Relaxed crystal structures

Ba2YAlTe5 (Cmc21), relaxed in r2SCAN+rVV10:
{"group": "Cmc2_1", "cell": {"a": 4.472, "b": 20.105, "c": 14.21}, "sites": [["Ba", "4a", 0, 0.1214, 0], ["Ba", "4a", 0, 0.126, 0.3598], ["Y", "4a", 0, 0.2035, 0.6604], ["Al", "4a", 0, 0.4393, 0.2616], ["Te", "4a", 0, 0.0431, 0.6562], ["Te", "4a", 0, 0.2971, 0.0163], ["Te", "4a", 0, 0.3121, 0.3151], ["Te", "4a", 0, 0.3516, 0.6787], ["Te", "4a", 0, 0.499, 0.9198]]}
